Relaxed surfaces of Os2AlTa (Fm-3m)

Miller indices refer to the conventional cell with roughly a = 6.2 Å. A slab's termination, or an adsorbate's site, needn't be the most stable one. Unless it was free, the lattice is the bulk crystal's, which may come from another functional.

A (110) slab (7 Al, 14 Os and 7 Ta atoms), relaxed in r2SCAN:
28
Lattice="4.3756 0 0 0 6.188 0 0 0 28.0268" pbc="T T F"
Al 0 0 7.328
Os 2.188 1.472 7.543
Ta 0 3.094 7.465
Os 2.188 4.716 7.543
Ta 2.188 0 9.628
Os 0 1.566 9.635
Al 2.188 3.094 9.605
Os 0 4.622 9.635
Al 0 0 11.833
Os 2.188 1.55 11.836
Ta 0 3.094 11.816
Os 2.188 4.638 11.836
Ta 2.188 0 14.013
Os 0 1.547 14.013
Al 2.188 3.094 14.013
Os 0 4.641 14.013
Al 0 0 16.194
Os 2.188 1.55 16.191
Ta 0 3.094 16.211
Os 2.188 4.638 16.191
Ta 2.188 0 18.399
Os 0 1.566 18.392
Al 2.188 3.094 18.422
Os 0 4.622 18.392
Os 2.188 1.472 20.484
Os 2.188 4.716 20.484
Ta 0 3.094 20.562
Al 0 0 20.699

A (111) slab (4 Al, 8 Os and 4 Ta atoms), relaxed in r2SCAN with the first 6 atoms held:
16
Lattice="4.3756 0 0 -2.1878 3.7894 0 0 0 28.2975" pbc="T T F"
Os 2.188 1.263 11.916
Ta 0 0 12.809
Os 0 2.526 13.702
Al 2.188 1.263 14.595
Os 0 0 15.488
Ta 0 2.526 16.382
Al 0 0 7.632
Os 0 2.526 8.447
Ta 2.188 1.263 9.147
Os 0 0 10.218
Al 0 2.526 11.021
Os 2.188 1.263 17.276
Al 0 0 18.15
Os 0 2.526 19.04
Ta 2.188 1.263 19.915
Os 0 0 20.668

A (331) slab (16 Al, 32 Os and 16 Ta atoms), relaxed in r2SCAN:
64
Lattice="4.3756 0 0 0 19.0728 0 0 0 26.257" pbc="T T F"
Al 0 18.958 7.588
Os 0 7.861 7.968
Os 2.188 17.546 7.971
Ta 0 15.97 8.225
Ta 2.188 6.432 8.288
Al 2.188 3.43 8.75
Os 0 4.876 8.661
Al 0 13.003 8.74
Os 2.188 14.447 8.653
Os 0 2.064 9.212
Os 2.188 11.636 9.279
Ta 2.188 0.555 9.446
Ta 0 10.073 9.507
Os 2.188 8.531 9.893
Os 0 18.026 9.978
Al 0 7.013 10.305
Al 2.188 16.554 10.298
Os 2.188 5.513 10.675
Os 0 15.056 10.664
Ta 0 3.987 11.027
Ta 2.188 13.531 11.013
Os 2.188 2.521 11.371
Os 0 12.031 11.392
Al 0 0.997 11.68
Al 2.188 10.55 11.679
Os 0 9.055 12.018
Os 2.188 18.588 12.023
Ta 2.188 7.555 12.391
Ta 0 17.086 12.433
Os 0 6.042 12.76
Os 2.188 15.57 12.772
Al 2.188 4.511 13.14
Al 0 14.06 13.117
Os 0 3.001 13.485
Os 2.188 12.529 13.497
Ta 2.188 1.485 13.824
Ta 0 11.016 13.866
Os 2.188 9.516 14.239
Os 0 19.056 14.234
Al 0 8.021 14.578
Al 2.188 17.574 14.577
Os 2.188 6.54 14.865
Os 0 16.049 14.886
Ta 0 5.04 15.244
Ta 2.188 14.583 15.23
Os 2.188 3.515 15.593
Os 0 13.058 15.582
Al 0 2.017 15.96
Al 2.188 11.558 15.952
Os 2.188 0.545 16.279
Os 0 10.039 16.364
Ta 2.188 8.498 16.75
Ta 0 18.016 16.811
Os 0 6.934 16.978
Os 2.188 16.507 17.045
Al 2.188 5.568 17.517
Al 0 15.14 17.507
Os 0 4.124 17.604
Os 2.188 13.695 17.596
Ta 2.188 2.601 18.032
Ta 0 12.139 17.969
Os 0 1.025 18.286
Os 2.188 10.71 18.289
Al 2.188 18.686 18.669

A (211) slab (9 Al, 18 Os and 9 Ta atoms), relaxed in r2SCAN:
36
Lattice="4.3756 0 0 0 10.718 0 0 0 25.005" pbc="T T F"
Al 0 7.261 7.468
Ta 0 1.954 7.557
Os 0 4.641 7.647
Os 0 9.834 7.656
Os 2.188 0.96 8.639
Al 2.188 3.59 8.598
Ta 2.188 8.899 8.622
Os 2.188 6.225 8.69
Os 0 2.676 9.957
Ta 0 5.399 10.001
Os 0 8.043 10.03
Al 0 10.706 9.982
Ta 2.188 1.771 11.201
Al 2.188 7.138 11.227
Os 2.188 9.813 11.214
Os 2.188 4.448 11.259
Os 0 0.9 12.466
Al 0 3.573 12.503
Os 0 6.245 12.539
Ta 0 8.932 12.503
Os 2.188 2.697 13.746
Al 2.188 0.007 13.778
Ta 2.188 5.374 13.804
Os 2.188 8.05 13.791
Ta 0 1.747 15.004
Os 0 4.469 15.048
Al 0 7.158 15.023
Os 0 9.82 14.975
Os 2.188 0.92 16.315
Al 2.188 3.556 16.407
Os 2.188 6.185 16.366
Ta 2.188 8.964 16.383
Os 0 8.029 17.349
Os 0 2.504 17.358
Ta 0 5.191 17.448
Al 0 10.602 17.537

A (221) slab (10 Al, 20 Os and 10 Ta atoms), relaxed in r2SCAN:
40
Lattice="4.3756 0 0 0 13.1268 0 0 0 25.2134" pbc="T T F"
Os 2.188 4.233 7.673
Ta 0 2.814 8.136
Al 2.188 9.434 8.093
Os 0 8.007 8.583
Os 2.188 1.329 8.68
Al 0 13.037 8.877
Ta 2.188 6.512 8.986
Os 0 5.054 9.511
Os 2.188 11.748 9.476
Ta 0 10.256 9.838
Al 2.188 3.607 10.106
Os 0 2.166 10.614
Os 2.188 8.739 10.574
Al 0 7.305 11.03
Ta 2.188 0.724 11.141
Os 2.188 5.829 11.567
Os 0 12.419 11.56
Al 2.188 10.943 11.989
Ta 0 4.368 12.103
Os 0 9.495 12.512
Os 2.188 2.903 12.701
Ta 2.188 8.029 13.111
Al 0 1.454 13.224
Os 0 6.568 13.647
Os 2.188 13.106 13.653
Ta 0 11.673 14.073
Al 2.188 5.093 14.184
Os 0 3.658 14.639
Os 2.188 10.232 14.599
Al 0 8.79 15.107
Ta 2.188 2.141 15.375
Os 0 0.65 15.737
Os 2.188 7.344 15.702
Ta 0 5.886 16.228
Al 2.188 12.487 16.336
Os 0 11.069 16.533
Os 2.188 4.391 16.631
Al 0 2.963 17.12
Ta 2.188 9.583 17.078
Os 0 8.165 17.541
